Relaxed structures: Pm-3m FeCo(110) on P-3m1 MgO2H2(0001)

4 cells of FeCo(110) on 5 of MgO2H2(0001), with [001] along [1-100]; the film is strained by −2.5% and −4.5% in the plane and +3.8% along its normal. The learned potential PET-MAD placed the film on the substrate, for up to three pairs of terminations. DFT then relaxed up to 6 Å on each side of the interface, with the rest of the substrate held and the rest of the film rigid, and the same atoms of each slab alone.

The interface (24 Co, 24 Fe, 40 H, 20 Mg and 40 O atoms), relaxed in r2SCAN+rVV10:
148
Lattice="0 5.4035 0 -7.7993 -2.7018 0 0 0 44.8" pbc="T T F"
H -6.228 -1.811 7.127
H -7.788 0.891 7.127
H -4.668 0.891 7.127
H -1.549 0.891 7.127
H -3.109 3.593 7.127
O -6.234 -1.805 8.082
O -7.794 0.896 8.082
O -4.675 0.896 8.082
O -1.555 0.896 8.082
O -3.115 3.598 8.082
Mg -6.235 -0.004 9.106
Mg -3.115 -0.004 9.106
Mg -7.795 2.698 9.106
Mg -4.675 2.698 9.106
Mg -1.555 2.698 9.106
O -7.793 -0.906 10.152
O -4.673 -0.906 10.152
O -6.233 1.796 10.152
O -3.113 1.796 10.152
O -1.553 4.498 10.152
H -7.797 -0.904 11.111
H -4.678 -0.904 11.111
H -6.237 1.798 11.111
H -3.118 1.798 11.111
H -1.558 4.5 11.111
H -6.239 -1.801 11.732
H -4.68 0.901 11.732
H -1.56 0.901 11.732
H -3.12 3.602 11.732
H 0 3.602 11.732
O -6.239 -1.801 12.697
O -4.68 0.901 12.697
O -1.56 0.901 12.697
O -3.12 3.602 12.697
O 0 3.602 12.697
Mg -6.239 0 13.735
Mg -3.12 0 13.735
Mg 0 0 13.735
Mg -4.68 2.702 13.735
Mg -1.56 2.702 13.735
O -4.68 -0.901 14.773
O -6.239 1.801 14.773
O -3.12 1.801 14.773
O 0 1.801 14.773
O -1.56 4.503 14.773
H -4.68 -0.901 15.737
H -6.239 1.801 15.737
H -3.12 1.801 15.737
H 0 1.801 15.737
H -1.56 4.503 15.737
H -6.239 -1.801 16.306
H -4.68 0.901 16.306
H -1.56 0.901 16.306
H -3.12 3.602 16.306
H 0 3.602 16.306
O -6.239 -1.801 17.27
O -4.68 0.901 17.27
O -1.56 0.901 17.27
O -3.12 3.602 17.27
O 0 3.602 17.27
Mg -6.239 0 18.308
Mg -3.12 0 18.308
Mg 0 0 18.308
Mg -4.68 2.702 18.308
Mg -1.56 2.702 18.308
O -4.68 -0.901 19.346
O -6.239 1.801 19.346
O -3.12 1.801 19.346
O 0 1.801 19.346
O -1.56 4.503 19.346
H -7.765 -0.892 20.307
H -4.654 -0.885 20.307
H -6.274 1.805 20.307
H -3.115 1.756 20.307
H -1.593 4.512 20.307
H -6.208 -1.803 20.936
H -4.722 0.92 20.923
H -1.509 0.912 20.922
H -3.127 3.541 20.919
H -0.035 3.607 20.936
O -6.238 -1.807 21.897
O -4.684 0.895 21.884
O -1.553 0.895 21.883
O -3.12 3.589 21.879
O -0.001 3.597 21.897
Mg -6.239 -0.006 22.94
Mg -3.119 -0.01 22.902
Mg -4.678 2.694 22.939
Mg -1.561 2.694 22.938
Mg 0 5.397 22.942
O -3.119 1.783 23.943
O -4.67 -0.904 23.958
O -6.237 1.794 23.963
O -0.002 1.795 23.963
O -1.569 4.499 23.959
H -7.798 -0.904 24.924
H -4.615 -0.888 24.918
H -3.119 1.742 24.903
H -6.24 1.794 24.925
H -1.63 4.515 24.918
Fe -5.06 0.477 27.211
Fe -1.164 0.477 27.213
Fe -5.061 3.174 27.211
Fe -1.164 3.174 27.208
Co -3.112 -0.876 27.345
Co -7.013 -0.877 27.354
Co -7.011 1.826 27.355
Co -3.113 1.826 27.369
Fe -7.013 -2.227 29.286
Co -5.063 -0.877 29.296
Fe -7.013 0.474 29.286
Fe -3.113 0.472 29.287
Co -5.064 1.825 29.297
Co -1.163 1.825 29.298
Fe -3.113 3.178 29.287
Co -1.163 4.526 29.296
Co -7.011 -0.877 31.342
Co -3.111 -0.877 31.343
Fe -5.061 0.474 31.338
Fe -1.162 0.474 31.338
Co -7.011 1.824 31.342
Co -3.111 1.825 31.342
Fe -5.061 3.175 31.338
Fe -1.161 3.175 31.338
Fe -7.012 -2.229 33.38
Co -5.063 -0.878 33.38
Fe -7.012 0.473 33.38
Fe -3.113 0.473 33.38
Co -5.063 1.824 33.38
Co -1.163 1.824 33.38
Fe -3.113 3.175 33.38
Co -1.163 4.526 33.38
Co -7.012 -0.878 35.456
Co -3.113 -0.878 35.456
Fe -5.063 0.473 35.456
Fe -1.163 0.473 35.456
Co -7.012 1.824 35.456
Co -3.113 1.824 35.456
Fe -5.063 3.175 35.456
Fe -1.163 3.175 35.456
Fe -7.012 -2.229 37.532
Co -5.063 -0.878 37.532
Fe -7.012 0.473 37.532
Fe -3.113 0.473 37.532
Co -5.063 1.824 37.532
Co -1.163 1.824 37.532
Fe -3.113 3.175 37.532
Co -1.163 4.526 37.532

The strained slab of Pm-3m FeCo(110) alone (24 Co and 24 Fe atoms), relaxed in r2SCAN+rVV10:
48
Lattice="0 5.4035 0 -7.7993 -2.7018 0 0 0 24" pbc="T T F"
Fe -5.073 0.457 6.886
Fe -1.173 0.457 6.886
Fe -5.073 3.158 6.886
Fe -1.173 3.158 6.886
Co -7.022 -0.894 7.004
Co -3.123 -0.894 7.004
Co -7.022 1.808 7.004
Co -3.123 1.808 7.004
Fe -7.023 -2.245 8.945
Fe -7.023 0.457 8.945
Fe -3.123 0.457 8.945
Fe -3.123 3.158 8.945
Co -5.073 -0.894 8.956
Co -5.073 1.808 8.956
Co -1.173 1.808 8.956
Co -1.173 4.509 8.956
Co -7.023 -0.894 10.999
Co -3.123 -0.894 10.999
Fe -5.073 0.457 10.997
Fe -1.173 0.457 10.997
Co -7.023 1.808 10.999
Co -3.123 1.808 10.999
Fe -5.073 3.158 10.997
Fe -1.173 3.158 10.997
Fe -7.023 -2.245 13.038
Co -5.073 -0.894 13.038
Fe -7.023 0.457 13.038
Fe -3.123 0.457 13.038
Co -5.073 1.808 13.038
Co -1.173 1.808 13.038
Fe -3.123 3.158 13.038
Co -1.173 4.509 13.038
Co -7.023 -0.894 15.114
Co -3.123 -0.894 15.114
Fe -5.073 0.457 15.114
Fe -1.173 0.457 15.114
Co -7.023 1.808 15.114
Co -3.123 1.808 15.114
Fe -5.073 3.158 15.114
Fe -1.173 3.158 15.114
Fe -7.023 -2.245 17.19
Co -5.073 -0.894 17.19
Fe -7.023 0.457 17.19
Fe -3.123 0.457 17.19
Co -5.073 1.808 17.19
Co -1.173 1.808 17.19
Fe -3.123 3.158 17.19
Co -1.173 4.509 17.19
